Relaxed structures from a DFT study of the aqueous cleavage of the Si-O bond of Si(OH)2-O in the ring Si(OH)2O(SiH2O)2 (a cluster model of strained SiO2) by acid hydrolysis with H3O⁺; 3 further explicit waters

They can include metastable forms and fragments. Learned potentials proposed many of the starting structures.

The reactants' complex (15 H, 9 O and 3 Si atoms, charge +1, singlet), relaxed in B3LYP-D4 in a continuum of water:
27
pbc="F F F"
O 1.328 0.9 -0.912
Si 1.094 0.198 0.517
O 1.261 -1.418 0.328
O 2.192 0.774 1.577
Si 2.102 1.663 2.968
O 0.492 1.929 3.227
Si -0.879 1.475 2.438
O -0.392 0.53 1.156
O -0.557 1.053 -2.857
O -1.503 -1.346 -2.36
O 0.588 -2.747 -1.991
O -2.462 -1.062 -0.003
H 0.627 0.957 -1.608
H -2.532 -1.903 0.476
H 2.792 2.951 2.778
H 2.664 0.884 4.085
H -1.729 0.658 3.322
H -1.579 2.666 1.925
H 1.189 -2.002 1.101
H -1.196 1.776 -2.745
H -0.18 1.175 -3.745
H -0.655 -1.932 -2.262
H -1.186 -0.422 -2.611
H 1.26 -2.621 -2.679
H 0.952 -2.322 -1.18
H -1.916 -1.265 -1.419
H -1.774 -0.55 0.471

The products' complex (15 H, 9 O and 3 Si atoms, charge +1, singlet), relaxed in B3LYP-D4 in a continuum of water:
27
pbc="F F F"
O 1.291 0.939 0.395
Si 0.99 1.196 -1.185
O 2.262 1.917 -1.893
O -0.362 2.064 -1.393
Si -1.995 2.207 -1.294
O -2.544 1.417 0.03
Si -2.305 0.933 1.58
O -0.899 0.075 1.7
O -0.891 -2.574 1.075
O 1.255 -2.437 -0.404
O 0.836 -0.295 -1.874
O 2.886 -1.23 1.111
H 0.528 0.641 0.958
H 2.45 2.852 -1.726
H -2.611 1.587 -2.482
H -2.31 3.644 -1.185
H -2.141 2.119 2.442
H -3.452 0.088 1.964
H -0.811 -3.157 1.848
H -0.92 -0.896 1.495
H -1.688 -2.874 0.606
H 0.418 -2.559 0.156
H 1.056 -1.693 -1.053
H 1.98 -2.038 0.229
H 0.659 -0.384 -2.824
H 3.801 -1.207 0.788
H 2.516 -0.334 0.934

An intermediate (15 H, 9 O and 3 Si atoms, charge +1, singlet), relaxed in B3LYP-D4 in a continuum of water:
27
pbc="F F F"
O 1.542 2.914 -0.167
Si 0.588 1.571 -0.046
O -0.666 1.365 -1.155
O -0.4 2.14 1.227
Si -1.041 1.537 2.597
O -0.32 0.072 2.879
Si 0.849 -0.703 2.012
O 1.138 0.184 0.664
O 1.43 -1.717 -2.088
O 1.753 0.94 -1.563
O -1.094 -1.07 -1.916
O -2.257 -2.104 0.111
H 1.292 3.612 0.457
H -1.513 1.714 -0.834
H -2.497 1.32 2.452
H -0.759 2.438 3.734
H 2.085 -0.794 2.814
H 0.363 -2.043 1.626
H -0.16 -1.445 -2.006
H 1.779 -2.302 -1.395
H 1.758 -2.077 -2.929
H 1.668 1.428 -2.398
H 1.686 -0.025 -1.784
H -0.968 -0.09 -1.666
H -1.553 -1.526 -1.115
H -1.673 -2.699 0.611
H -3.031 -2.643 -0.121

An intermediate (15 H, 9 O and 3 Si atoms, charge +1, singlet), relaxed in B3LYP-D4 in a continuum of water:
27
pbc="F F F"
O 0.759 1.247 0.63
Si 0.114 -0.252 0.834
O -0.775 0.315 2.323
O 0.988 -1.345 1.663
Si 2.197 -2.448 1.599
O 2.569 -2.638 0.002
Si 2.001 -1.993 -1.388
O 0.947 -0.774 -0.904
O -0.062 0.851 -2.535
O -1.343 -0.684 0.215
O -1.963 2.337 -1.148
O -2.331 2.176 1.624
H 1.389 1.369 -0.095
H -0.232 0.584 3.084
H 1.72 -3.729 2.149
H 3.38 -1.937 2.314
H 3.093 -1.388 -2.17
H 1.253 -3.005 -2.156
H 0.554 -0.132 -1.64
H -0.747 1.39 -2.067
H -3.267 1.974 1.78
H -0.529 0.41 -3.263
H -1.36 -1.04 -0.685
H -2.82 2.094 -1.535
H -1.848 3.272 -1.387
H -2.237 2.259 0.643
H -1.45 1.084 2.113
